Relaxed structures: Fdd2 Sr3P4(010) on P42/mnm TiO2(100)

2 cells of Sr3P4(010) on 6 of TiO2(100), with [001] along [001]; the film is strained by +1.3% and −3.6% in the plane and +0.9% along its normal. The learned potential PET-MAD placed the film on the substrate, for up to three pairs of terminations. DFT then relaxed up to 6 Å on each side of the interface, with the rest of the substrate held and the rest of the film rigid, and the same atoms of each slab alone.

The interface (96 O, 48 P, 36 Sr and 48 Ti atoms), relaxed in r2SCAN+rVV10:
228
Lattice="5.9148 0 0 0 13.7624 0 0 0 57.6" pbc="T T F"
O 2.956 1.715 6.673
O 5.913 1.715 6.673
O 2.956 6.302 6.673
O 5.913 6.302 6.673
O 2.956 10.89 6.673
O 5.913 10.89 6.673
Ti 1.475 2.211 7.648
Ti 4.433 2.211 7.648
Ti 1.475 6.798 7.648
Ti 4.433 6.798 7.648
Ti 1.475 11.386 7.648
Ti 4.433 11.386 7.648
O 0.003 3.413 8.43
O 2.96 3.413 8.43
O 0.003 8 8.43
O 2.96 8 8.43
O 0.003 12.588 8.43
O 2.96 12.588 8.43
O 1.48 1.005 9.017
O 4.437 1.005 9.017
O 1.48 5.592 9.017
O 4.437 5.592 9.017
O 1.48 10.18 9.017
O 4.437 10.18 9.017
Ti 2.948 4.555 9.89
Ti 5.905 4.555 9.89
Ti 2.948 9.142 9.89
Ti 5.905 9.142 9.89
Ti 2.948 13.73 9.89
Ti 5.905 13.73 9.89
O 1.478 3.74 10.785
O 4.436 3.74 10.785
O 1.478 8.327 10.785
O 4.436 8.327 10.785
O 1.478 12.915 10.785
O 4.436 12.915 10.785
O 0.001 1.45 11.299
O 2.958 1.45 11.299
O 0.001 6.037 11.299
O 2.958 6.037 11.299
O 0.001 10.625 11.299
O 2.958 10.625 11.299
Ti 1.479 2.294 12.204
Ti 4.436 2.294 12.204
Ti 1.479 6.881 12.204
Ti 4.436 6.881 12.204
Ti 1.479 11.469 12.204
Ti 4.436 11.469 12.204
O 0 3.192 13.102
O 2.957 3.192 13.102
O 0 7.779 13.102
O 2.957 7.779 13.102
O 0 12.367 13.102
O 2.957 12.367 13.102
O 1.479 0.898 13.6
O 4.436 0.898 13.6
O 1.479 5.485 13.6
O 4.436 5.485 13.6
O 1.479 10.073 13.6
O 4.436 10.073 13.6
Ti 0 0 14.497
Ti 2.957 0 14.497
Ti 0 4.588 14.497
Ti 2.957 4.588 14.497
Ti 0 9.175 14.497
Ti 2.957 9.175 14.497
O 1.479 3.689 15.395
O 4.436 3.689 15.395
O 1.479 8.277 15.395
O 4.436 8.277 15.395
O 1.479 12.864 15.395
O 4.436 12.864 15.395
O 0 1.396 15.893
O 2.957 1.396 15.893
O 0 5.983 15.893
O 2.957 5.983 15.893
O 0 10.571 15.893
O 2.957 10.571 15.893
Ti 1.479 2.294 16.791
Ti 4.436 2.294 16.791
Ti 1.479 6.881 16.791
Ti 4.436 6.881 16.791
Ti 1.479 11.469 16.791
Ti 4.436 11.469 16.791
O 0 3.192 17.689
O 2.957 3.192 17.689
O 0 7.779 17.689
O 2.957 7.779 17.689
O 0 12.367 17.689
O 2.957 12.367 17.689
O 1.479 0.898 18.187
O 4.436 0.898 18.187
O 1.479 5.485 18.187
O 4.436 5.485 18.187
O 1.479 10.073 18.187
O 4.436 10.073 18.187
Ti 0 0 19.085
Ti 2.957 0 19.085
Ti 0 4.588 19.085
Ti 2.957 4.588 19.085
Ti 0 9.175 19.085
Ti 2.957 9.175 19.085
O 1.474 8.298 19.922
O 1.482 3.703 20.021
O 4.435 3.694 20.018
O 4.446 8.326 19.962
O 1.482 12.888 20.03
O 4.437 12.873 20.024
O 2.982 6.021 20.392
O 5.882 5.996 20.451
O 0.004 1.411 20.553
O 2.959 1.412 20.568
O 0.012 10.573 20.613
O 2.951 10.562 20.615
Ti 4.387 6.869 21.239
Ti 1.359 6.964 21.348
Ti 1.477 2.306 21.389
Ti 4.444 2.291 21.396
Ti 1.487 11.434 21.494
Ti 4.436 11.448 21.451
O 2.931 7.907 22.059
O 0.018 7.855 22.23
O 0.011 3.318 22.292
O 2.953 3.252 22.406
O 2.978 12.517 22.375
O 5.901 12.457 22.381
O 1.59 5.622 22.611
O 4.345 5.721 22.771
O 4.488 1.086 22.926
O 1.426 1.108 22.959
O 4.414 10.268 23.032
O 1.518 10.301 23.061
Ti 5.911 4.777 23.378
Ti 2.962 8.944 23.49
Ti 2.951 0.103 23.63
Ti 2.979 4.571 23.666
Ti 0.007 13.668 23.716
Ti 5.856 9.147 23.939
O 4.372 8.204 24.426
O 4.572 4.197 24.591
O 1.594 8.291 24.579
O 1.375 4.585 24.699
O 1.517 13.116 24.676
O 4.395 13.253 24.845
Sr 2.807 11.274 25.806
P 5.741 10.117 26.289
P 3.093 2.545 26.377
Sr 0.085 3.747 26.503
Sr 1.608 7.604 26.991
Sr 4.699 0.255 27.374
P 4.679 6.52 27.51
P 1.692 1.531 27.63
P 4.483 8.781 27.598
P 1.701 13.137 27.924
P 0.186 5.474 28.937
P 3.187 12.002 29.017
Sr 3.204 4.168 29.056
Sr 0.24 10.895 29.141
Sr 4.619 7.591 30.507
Sr 1.68 0.677 30.63
P 4.585 1.86 30.648
P 1.608 8.695 30.702
P 3.168 2.956 31.997
Sr 0.198 4.074 32.017
P 3.18 5.203 32.037
P 0.211 9.837 31.997
Sr 3.155 10.955 32.017
P 0.223 12.085 32.037
P 4.589 6.295 33.366
P 1.632 13.177 33.366
Sr 4.655 0.59 33.464
Sr 1.697 7.471 33.464
Sr 3.176 4.027 34.949
Sr 0.218 10.909 34.949
P 0.145 2.855 35.051
P 3.103 9.736 35.051
Sr 1.666 0.636 36.4
P 4.655 1.754 36.378
P 1.687 6.388 36.413
Sr 4.624 7.517 36.4
P 1.698 8.636 36.378
P 4.645 13.269 36.413
P 3.103 5.291 37.733
P 0.146 12.172 37.733
Sr 0.217 4.117 37.84
Sr 3.175 10.998 37.84
Sr 4.657 0.678 39.327
Sr 1.699 7.559 39.327
P 1.63 1.854 39.433
P 4.587 8.735 39.433
P 0.211 2.956 40.75
P 3.168 9.837 40.75
Sr 3.155 4.074 40.769
P 0.223 5.203 40.789
Sr 0.198 10.955 40.769
P 3.18 12.085 40.789
P 1.632 6.295 42.118
P 4.589 13.177 42.118
Sr 1.697 0.59 42.216
Sr 4.655 7.471 42.216
Sr 0.218 4.027 43.701
Sr 3.176 10.909 43.701
P 3.103 2.855 43.803
P 0.145 9.736 43.803
P 1.698 1.754 45.13
P 4.655 8.636 45.13
Sr 4.624 0.636 45.152
P 4.645 6.388 45.165
Sr 1.666 7.517 45.152
P 1.687 13.269 45.165
P 0.151 5.283 46.471
P 3.108 12.164 46.471
Sr 3.183 4.095 46.61
Sr 0.226 10.976 46.61
Sr 1.665 0.695 48.082
Sr 4.623 7.576 48.082
P 4.584 1.816 48.21
P 1.626 8.697 48.21
Sr 0.188 4.168 49.333
Sr 3.145 11.049 49.333
P 3.207 5.162 49.546
P 0.249 12.044 49.546
P 3.2 2.924 49.624
P 0.242 9.805 49.624
Sr 4.536 0.45 50.897
P 4.545 6.316 50.884
Sr 1.579 7.332 50.897
P 1.587 13.197 50.884

The strained slab of Fdd2 Sr3P4(010) alone (48 P and 36 Sr atoms), relaxed in r2SCAN+rVV10:
84
Lattice="5.9148 0 0 0 13.7624 0 0 0 38.4" pbc="T T F"
P 3.073 2.898 6.913
Sr 0.098 3.926 6.87
P 0.116 9.78 6.913
Sr 3.055 10.808 6.87
P 4.653 6.401 8.165
P 1.695 13.282 8.165
P 1.716 1.759 8.255
P 4.674 8.64 8.255
Sr 4.618 0.747 8.432
Sr 1.66 7.629 8.432
P 0.139 5.281 9.559
P 3.097 12.162 9.559
Sr 3.152 4.147 9.702
Sr 0.195 11.029 9.702
Sr 1.722 0.671 11.176
Sr 4.679 7.552 11.176
P 4.603 1.872 11.316
P 1.646 8.753 11.316
P 3.172 2.981 12.615
Sr 0.201 4.099 12.634
P 0.214 9.862 12.615
Sr 3.158 10.981 12.634
P 3.183 5.229 12.655
P 0.226 12.11 12.655
P 4.593 6.321 13.983
P 1.635 13.202 13.983
Sr 4.658 0.615 14.081
Sr 1.701 7.496 14.081
Sr 3.179 4.053 15.566
Sr 0.222 10.934 15.566
P 0.148 2.88 15.668
P 3.106 9.761 15.668
Sr 1.67 0.661 17.017
P 4.659 1.78 16.995
P 1.691 6.413 17.03
Sr 4.627 7.542 17.017
P 1.701 8.661 16.995
P 4.648 13.294 17.03
P 3.106 5.316 18.351
P 0.149 12.198 18.351
Sr 0.221 4.142 18.457
Sr 3.178 11.024 18.457
Sr 4.66 0.703 19.944
Sr 1.703 7.584 19.944
P 1.633 1.879 20.05
P 4.59 8.761 20.05
P 0.214 2.981 21.367
Sr 3.158 4.099 21.386
P 0.226 5.229 21.407
P 3.172 9.862 21.367
Sr 0.201 10.981 21.386
P 3.183 12.11 21.407
P 1.635 6.321 22.735
P 4.593 13.202 22.735
Sr 1.701 0.615 22.833
Sr 4.658 7.496 22.833
Sr 0.222 4.053 24.318
Sr 3.179 10.934 24.318
P 3.106 2.88 24.42
P 0.148 9.761 24.42
P 1.701 1.78 25.748
P 4.659 8.661 25.748
Sr 4.627 0.661 25.769
P 4.648 6.413 25.782
Sr 1.67 7.542 25.769
P 1.691 13.294 25.782
P 0.154 5.308 27.089
P 3.112 12.189 27.089
Sr 3.187 4.12 27.228
Sr 0.229 11.001 27.228
Sr 1.669 0.72 28.699
Sr 4.626 7.602 28.699
P 4.587 1.841 28.827
P 1.63 8.722 28.827
Sr 0.191 4.193 29.95
Sr 3.148 11.075 29.95
P 3.203 2.949 30.241
P 3.21 5.188 30.163
P 0.246 9.83 30.241
P 0.253 12.069 30.163
Sr 4.54 0.475 31.515
P 4.548 6.341 31.501
Sr 1.582 7.357 31.515
P 1.59 13.222 31.501
